Relaxed crystal structures

YCo3Ti2N4 (R-3m), relaxed in r2SCAN:
{"group": "R-3m", "cell": {"a": 3.232, "c": 38.186}, "sites": [["Y", "3a", 0, 0, 0], ["Co", "3b", 0, 0, 0.5], ["Co", "6c", 0, 0, 0.2126], ["Ti", "6c", 0, 0, 0.4005], ["N", "6c", 0, 0, 0.293], ["N", "6c", 0, 0, 0.4515]]}

YCo3Ti2N4 (P2/m), relaxed in r2SCAN:
{"group": "P2/m", "cell": {"a": 11.093, "b": 3.121, "c": 12.428, "beta": 89.77}, "sites": [["Y", "1a", 0, 0, 0], ["Y", "1d", 0.5, 0, 0], ["Y", "2n", 0.2503, 0.5, 0.0045], ["N", "2m", 0.1616, 0, 0.1175], ["N", "2m", 0.6669, 0, 0.1182], ["N", "2n", 0.4209, 0.5, 0.1196], ["N", "2n", 0.9111, 0.5, 0.1195], ["Ti", "2m", 0.3424, 0, 0.2236], ["Ti", "2m", 0.8341, 0, 0.219], ["Ti", "2n", 0.5849, 0.5, 0.2118], ["Ti", "2n", 0.0882, 0.5, 0.224], ["N", "2m", -0.0009, 0, 0.301], ["N", "2m", 0.5036, 0, 0.3017], ["N", "2n", 0.2514, 0.5, 0.283], ["N", "2n", 0.7454, 0.5, 0.3097], ["Co", "2m", 0.0832, 0, 0.4454], ["Co", "2n", 0.2481, 0.5, 0.432], ["Co", "2m", 0.4157, 0, 0.4384], ["Co", "2n", 0.584, 0.5, 0.4124], ["Co", "2m", 0.7541, 0, 0.4253], ["Co", "2n", 0.9233, 0.5, 0.3835]]}

YCo3Ti2N4 (P1), relaxed in r2SCAN:
{"group": "P1", "cell": {"a": 5.293, "b": 5.299, "c": 36.709, "alpha": 92.06, "beta": 87.98, "gamma": 120.02}, "sites": [["N", "1a", 0.333, 0, 0], ["N", "1a", 0.6682, 0.667, -0.009], ["N", "1a", 0.0006, 0.3332, -0.0087], ["Ti", "1a", 0.6592, 0.008, 0.0239], ["Ti", "1a", 1.0042, 0.6772, 0.0241], ["Ti", "1a", 0.3285, 0.3326, 0.0235], ["N", "1a", 0.9758, 0.0098, 0.0552], ["N", "1a", 0.3237, 0.6614, 0.0552], ["N", "1a", 0.6724, 0.3578, 0.0551], ["Y", "1a", 0.6509, 0.6825, 0.0968], ["Y", "1a", 0.9848, 0.3502, 0.0971], ["N", "1a", 0.6515, 0.0238, 0.1418], ["N", "1a", 0.9643, 0.6795, 0.142], ["N", "1a", 0.3088, 0.3683, 0.142], ["Ti", "1a", 0.9754, 0.0287, 0.1712], ["Ti", "1a", 0.3103, 0.7046, 0.171], ["Ti", "1a", 0.6344, 0.353, 0.171], ["N", "1a", 0.3113, 0.0344, 0.2044], ["N", "1a", 0.6309, 0.719, 0.2049], ["N", "1a", 0.9464, 0.35, 0.205], ["Ti", "1a", 0.6241, 0.041, 0.2435], ["Y", "1a", 0.957, 0.7067, 0.2436], ["Y", "1a", 0.2913, 0.3753, 0.2436], ["N", "1a", 0.937, 0.0476, 0.2827], ["N", "1a", 0.3019, 0.7318, 0.2822], ["N", "1a", 0.6175, 0.363, 0.2822], ["Ti", "1a", 0.273, 0.0531, 0.3159], ["Ti", "1a", 0.6142, 0.7293, 0.3161], ["Ti", "1a", 0.9383, 0.3772, 0.3161], ["N", "1a", 0.597, 0.0582, 0.3453], ["N", "1a", 0.9396, 0.7141, 0.3451], ["N", "1a", 0.2836, 0.4022, 0.3452], ["Y", "1a", 0.2648, 0.7317, 0.39], ["Y", "1a", 0.5985, 0.3996, 0.39], ["N", "1a", 0.2702, 0.0727, 0.4327], ["N", "1a", 0.5787, 0.7263, 0.4317], ["N", "1a", 0.9249, 0.419, 0.4317], ["Ti", "1a", 0.5841, 0.0782, 0.4635], ["Ti", "1a", 0.9199, 0.7496, 0.4632], ["Ti", "1a", 0.2482, 0.4066, 0.4632], ["N", "1a", 0.9024, 0.0831, 0.4929], ["N", "1a", 0.2485, 0.7365, 0.4938], ["N", "1a", 0.595, 0.4297, 0.4938], ["Y", "1a", 0.5735, 0.7563, 0.5372], ["Y", "1a", 0.9072, 0.4248, 0.5374], ["N", "1a", 0.5839, 0.0975, 0.5803], ["N", "1a", 0.8873, 0.7504, 0.5801], ["N", "1a", 0.235, 0.4461, 0.5801], ["Ti", "1a", 0.9064, 0.1025, 0.6104], ["Ti", "1a", 0.2353, 0.7781, 0.611], ["Ti", "1a", 0.56, 0.4321, 0.6114], ["N", "1a", 0.2269, 0.107, 0.6354], ["N", "1a", 0.5593, 0.776, 0.6441], ["N", "1a", 0.893, 0.4431, 0.6442], ["Co", "1a", 0.2171, 0.1147, 0.6857], ["Co", "1a", 0.7173, 0.1187, 0.6798], ["Co", "1a", 0.212, 0.6126, 0.6804], ["Co", "1a", 0.7216, 0.612, 0.6806], ["Co", "1a", 0.5403, 0.3094, 0.735], ["Co", "1a", 1.0564, 0.3058, 0.7346], ["Co", "1a", 0.5318, 0.7704, 0.7342], ["Co", "1a", 1.0405, 0.7799, 0.7349], ["Co", "1a", 0.3645, 0.4669, 0.791], ["Co", "1a", 0.8766, 0.4859, 0.7907], ["Co", "1a", 0.3442, 0.9527, 0.7911], ["Co", "1a", 0.8726, 0.9515, 0.7908], ["Co", "1a", 0.1853, 0.1371, 0.8441], ["Co", "1a", 0.6778, 0.1141, 0.8451], ["Co", "1a", 0.2098, 0.6484, 0.8447], ["Co", "1a", 0.6775, 0.6469, 0.8441], ["Co", "1a", 0.4912, 0.313, 0.9002], ["Co", "1a", 1.0216, 0.305, 0.9008], ["Co", "1a", 0.5205, 0.8162, 0.9005], ["Co", "1a", 1.0148, 0.8325, 0.9005], ["Co", "1a", 0.3462, 0.4956, 0.9547], ["Co", "1a", 0.8314, 0.4902, 0.9553], ["Co", "1a", 0.3417, 0.994, 0.9497], ["Co", "1a", 0.8359, 0.9862, 0.9548], ["N", "1a", 0.7009, 0.1247, 0.7624], ["N", "1a", 0.8504, 0.4722, 0.873]]}

YCo3Ti2N4 (C2/m), relaxed in r2SCAN:
{"group": "C2/m", "cell": {"a": 9.896, "b": 3.019, "c": 59.415, "beta": 91.68}, "sites": [["N", "2b", 0, 0.5, 0], ["Ti", "4i", 0.1361, 0, 0.0112], ["N", "4i", 0.768, 0, 0.019], ["Y", "4i", 0.3963, 0, 0.0426], ["N", "4i", 0.0712, 0, 0.0432], ["N", "4i", 0.7777, 0, 0.0674], ["Ti", "4i", 0.1455, 0, 0.0726], ["N", "4i", 0.5147, 0, 0.0857], ["Ti", "4i", 0.8855, 0, 0.0969], ["N", "4i", 0.2561, 0, 0.1081], ["Ti", "4i", 0.6258, 0, 0.1213], ["N", "4i", 0.9932, 0, 0.1263], ["Y", "4i", 0.3736, 0, 0.1509], ["N", "4i", 0.6997, 0, 0.1507], ["N", "4i", 1.0002, 0, 0.1749], ["Ti", "4i", 0.6342, 0, 0.1825], ["N", "4i", 0.2695, 0, 0.1942], ["Ti", "4i", 0.9087, 0, 0.2038], ["N", "4i", 0.5377, 0, 0.2129], ["Y", "4i", 0.1642, 0, 0.2355], ["N", "4i", 0.8392, 0, 0.2385], ["N", "4i", 0.5513, 0, 0.2623], ["Ti", "4i", 0.9101, 0, 0.2664], ["N", "4i", 0.2898, 0, 0.2822], ["Ti", "4i", 0.6526, 0, 0.2891], ["N", "4i", 1.0407, 0, 0.3039], ["Y", "4i", 0.3982, 0, 0.3197], ["N", "4i", 0.7321, 0, 0.3288], ["Co", "4i", 0.1337, 0, 0.3334], ["Co", "4i", 0.7474, 0, 0.3601], ["Co", "4i", 1.0469, 0, 0.3712], ["Co", "4i", 0.3677, 0, 0.3846], ["Co", "4i", 0.6596, 0, 0.3983], ["Co", "4i", 0.978, 0, 0.4123], ["Co", "4i", 0.2848, 0, 0.4247], ["Co", "4i", 0.5948, 0, 0.4393], ["Co", "4i", 0.9099, 0, 0.4514], ["Co", "4i", 0.2211, 0, 0.4643], ["Co", "4i", 0.5359, 0, 0.4801], ["Co", "4i", 0.8235, 0, 0.4914], ["N", "2c", 0, 0, 0.5]]}

YCo3Ti2N4 (C2/m), relaxed in r2SCAN:
{"group": "C2/m", "cell": {"a": 9.849, "b": 3.017, "c": 60.209, "beta": 90.27}, "sites": [["N", "2b", 0, 0.5, 0], ["Ti", "4i", 0.1283, 0, 0.0125], ["N", "4i", 0.767, 0, 0.0215], ["Ti", "4i", 0.3924, 0, 0.035], ["N", "4i", 0.034, 0, 0.04], ["Y", "4i", 0.6525, 0, 0.065], ["N", "4i", 0.3286, 0, 0.064], ["N", "4i", 0.03, 0, 0.0885], ["Ti", "4i", 0.3996, 0, 0.0947], ["N", "4i", 0.7652, 0, 0.1063], ["Ti", "4i", 0.1342, 0, 0.1179], ["N", "4i", 0.5001, 0, 0.1284], ["Ti", "4i", 0.8696, 0, 0.1418], ["N", "4i", 0.2353, 0, 0.1468], ["Y", "4i", 0.6147, 0, 0.1714], ["N", "4i", 0.9399, 0, 0.1709], ["N", "4i", 0.2396, 0, 0.1952], ["Ti", "4i", 0.8701, 0, 0.201], ["N", "4i", 0.5055, 0, 0.213], ["Ti", "4i", 0.1353, 0, 0.2244], ["N", "4i", 0.7699, 0, 0.2355], ["Ti", "4i", 0.4004, 0, 0.2489], ["N", "4i", 0.0364, 0, 0.2536], ["Y", "4i", 0.6598, 0, 0.2767], ["N", "4i", 0.3342, 0, 0.2779], ["N", "4i", 0.0741, 0, 0.3057], ["Y", "4i", 0.4128, 0, 0.3123], ["N", "4i", 0.7624, 0, 0.3312], ["Co", "4i", 0.1646, 0, 0.332], ["Co", "4i", 0.7629, 0, 0.3614], ["Co", "4i", 0.0723, 0, 0.3726], ["Co", "4i", 0.3836, 0, 0.3853], ["Co", "4i", 0.6764, 0, 0.3997], ["Co", "4i", 0.9891, 0, 0.4127], ["Co", "4i", 0.2981, 0, 0.4255], ["Co", "4i", 0.6045, 0, 0.4393], ["Co", "4i", 0.919, 0, 0.4517], ["Co", "4i", 0.2261, 0, 0.4644], ["Co", "4i", 0.5397, 0, 0.4801], ["Co", "4i", 0.8234, 0, 0.491], ["N", "2c", 0, 0, 0.5]]}

YCo3Ti2N4 (C2/m), relaxed in r2SCAN:
{"group": "C2/m", "cell": {"a": 9.866, "b": 3.013, "c": 59.647, "beta": 87.46}, "sites": [["Co", "4i", 0.206, 0, 0.0142], ["N", "4i", 0.8127, 0, 0.0162], ["Y", "4i", 0.434, 0, 0.0424], ["N", "4i", 0.1078, 0, 0.041], ["N", "4i", 0.8065, 0, 0.0652], ["Ti", "4i", 0.1677, 0, 0.0709], ["N", "4i", 0.5338, 0, 0.0834], ["Ti", "4i", 0.8966, 0, 0.0948], ["N", "4i", 0.2621, 0, 0.1059], ["Ti", "4i", 0.626, 0, 0.1186], ["N", "4i", 0.9923, 0, 0.1242], ["Y", "4i", 0.3636, 0, 0.1485], ["N", "4i", 0.6882, 0, 0.1487], ["N", "4i", 0.9775, 0, 0.1731], ["Ti", "4i", 0.6112, 0, 0.1783], ["N", "4i", 0.2376, 0, 0.1916], ["Ti", "4i", 0.8701, 0, 0.2023], ["N", "4i", 0.499, 0, 0.2139], ["Ti", "4i", 0.1297, 0, 0.2256], ["N", "4i", 0.7596, 0, 0.232], ["Y", "4i", 0.3754, 0, 0.2556], ["N", "4i", 0.0514, 0, 0.2567], ["N", "4i", 0.7511, 0, 0.2809], ["Ti", "4i", 0.1084, 0, 0.2857], ["N", "4i", 0.4807, 0, 0.2997], ["Ti", "4i", 0.8392, 0, 0.3083], ["N", "4i", 0.2211, 0, 0.322], ["Y", "4i", 0.5691, 0, 0.337], ["N", "4i", 0.8994, 0, 0.3464], ["Co", "4i", 0.2956, 0, 0.3543], ["Co", "4i", 0.9477, 0, 0.3763], ["Co", "4i", 0.6515, 0, 0.3859], ["Co", "4i", 0.3262, 0, 0.4002], ["Co", "4i", 0.0354, 0, 0.4131], ["Co", "4i", 0.7108, 0, 0.427], ["Co", "4i", 0.4049, 0, 0.4393], ["Co", "4i", 0.089, 0, 0.4538], ["Co", "4i", 0.7811, 0, 0.4661], ["Co", "4i", 0.4647, 0, 0.4802], ["Co", "4i", 0.1581, 0, 0.493]]}

YCo3Ti2N4 (Amm2), relaxed in r2SCAN:
{"group": "Amm2", "cell": {"a": 59.361, "b": 3.01, "c": 9.881}, "sites": [["Co", "2a", 0, 0, 0.212], ["N", "2a", 0, 0, 0.851], ["Y", "4c", 0.0292, 0, 0.4502], ["N", "4c", 0.0279, 0, 0.13], ["N", "4c", 0.0527, 0, 0.8302], ["Ti", "4c", 0.0581, 0, 0.1948], ["N", "4c", 0.0708, 0, 0.5638], ["Ti", "4c", 0.0823, 0, 0.9301], ["N", "4c", 0.0935, 0, 0.2994], ["Ti", "4c", 0.1062, 0, 0.6659], ["N", "4c", 0.1118, 0, 0.0343], ["Y", "4c", 0.1362, 0, 0.4113], ["N", "4c", 0.1364, 0, 0.7364], ["N", "4c", 0.1609, 0, 0.0328], ["Ti", "4c", 0.1661, 0, 0.6668], ["N", "4c", 0.1794, 0, 0.298], ["Ti", "4c", 0.1902, 0, 0.9319], ["N", "4c", 0.2018, 0, 0.5638], ["Ti", "4c", 0.2139, 0, 0.1977], ["N", "4c", 0.22, 0, 0.8291], ["Y", "4c", 0.2438, 0, 0.4522], ["N", "4c", 0.2448, 0, 0.1279], ["N", "4c", 0.2688, 0, 0.8336], ["Ti", "4c", 0.2743, 0, 0.1938], ["N", "4c", 0.288, 0, 0.5674], ["Ti", "4c", 0.2968, 0, 0.9269], ["N", "4c", 0.309, 0, 0.3101], ["Y", "4c", 0.3252, 0, 0.6655], ["N", "4c", 0.3349, 0, 1.0038], ["Co", "4c", 0.3469, 0, 0.393], ["Co", "4c", 0.3657, 0, 0.0679], ["Co", "4c", 0.3755, 0, 0.7715], ["Co", "4c", 0.391, 0, 0.4489], ["Co", "4c", 0.4032, 0, 0.1579], ["Co", "4c", 0.4185, 0, 0.8411], ["Co", "4c", 0.4302, 0, 0.5429], ["Co", "4c", 0.4443, 0, 0.2173], ["Co", "4c", 0.4564, 0, 0.9364], ["Co", "4c", 0.4756, 0, 0.5975], ["Co", "4c", 0.4801, 0, 0.3086], ["Co", "2b", 0.5, 0, 0.964], ["N", "2b", 0.5, 0, 0.736]]}

Y2Ti3N6 (C2/m), relaxed in r2SCAN:
{"group": "C2/m", "cell": {"a": 5.361, "b": 9.232, "c": 5.698, "beta": 108.39}, "sites": [["Y", "4g", 0, 0.1675, 0], ["Ti", "2c", 0, 0, 0.5], ["Ti", "4h", 0, 0.6647, 0.5], ["N", "4i", 0.2518, 0, 0.2999], ["N", "8j", 0.2717, 0.3255, 0.29]]}

YTi3N5 (Cmcm), relaxed in r2SCAN:
{"group": "Cmcm", "cell": {"a": 3.022, "b": 9.954, "c": 12.784}, "sites": [["Ti", "4a", 0, 0, 0], ["Ti", "8f", 0, 0.2659, 0.1114], ["Y", "4c", 0, 0.5218, 0.25], ["N", "4c", 0, 0.194, 0.25], ["N", "8f", 0, 0.8967, 0.1367], ["N", "8f", 0, 0.6318, 0.052]]}

YCo3Ti2N4 (P21/m), relaxed in r2SCAN:
{"group": "P2_1/m", "cell": {"a": 5.807, "b": 3, "c": 24.36, "beta": 96.8}, "sites": [["Y", "2e", 0.2059, 0.25, 0.1611], ["Y", "2e", 0.2624, 0.25, 0.7768], ["Co", "2e", 0.1069, 0.25, 0.4709], ["Co", "2e", 0.1658, 0.25, 0.5818], ["Co", "2e", 0.6155, 0.25, 0.4705], ["Co", "2e", 0.6609, 0.25, 0.5776], ["Co", "2e", 0.6844, 0.25, 0.1217], ["Co", "2e", 0.7415, 0.25, 0.7377], ["Ti", "2e", 0.0433, 0.25, 0.3335], ["Ti", "2e", 0.1009, 0.25, 0.9489], ["Ti", "2e", 0.5436, 0.25, 0.334], ["Ti", "2e", 0.596, 0.25, 0.9494], ["N", "2e", 0.0365, 0.25, 0.252], ["N", "2e", 0.091, 0.25, 0.8671], ["N", "2e", 0.1478, 0.25, 0.0474], ["N", "2e", 0.2062, 0.25, 0.665], ["N", "2e", 0.4687, 0.25, 0.2523], ["N", "2e", 0.5253, 0.25, 0.8668], ["N", "2e", 0.6479, 0.25, 0.0396], ["N", "2e", 0.7019, 0.25, 0.6551]]}

YCoTi2N4 (P21/m), relaxed in r2SCAN:
{"group": "P2_1/m", "cell": {"a": 5.84, "b": 3.02, "c": 9.376, "beta": 98.8}, "sites": [["Y", "2e", 0.2293, 0.25, 0.4192], ["Co", "2e", 0.7016, 0.25, 0.3164], ["N", "2e", 0.1543, 0.25, 0.1231], ["N", "2e", 0.6536, 0.25, 0.103], ["Ti", "2e", 0.0937, 0.25, 0.8675], ["Ti", "2e", 0.5894, 0.25, 0.8693], ["N", "2e", 0.0726, 0.25, 0.6544], ["N", "2e", 0.5057, 0.25, 0.6542]]}
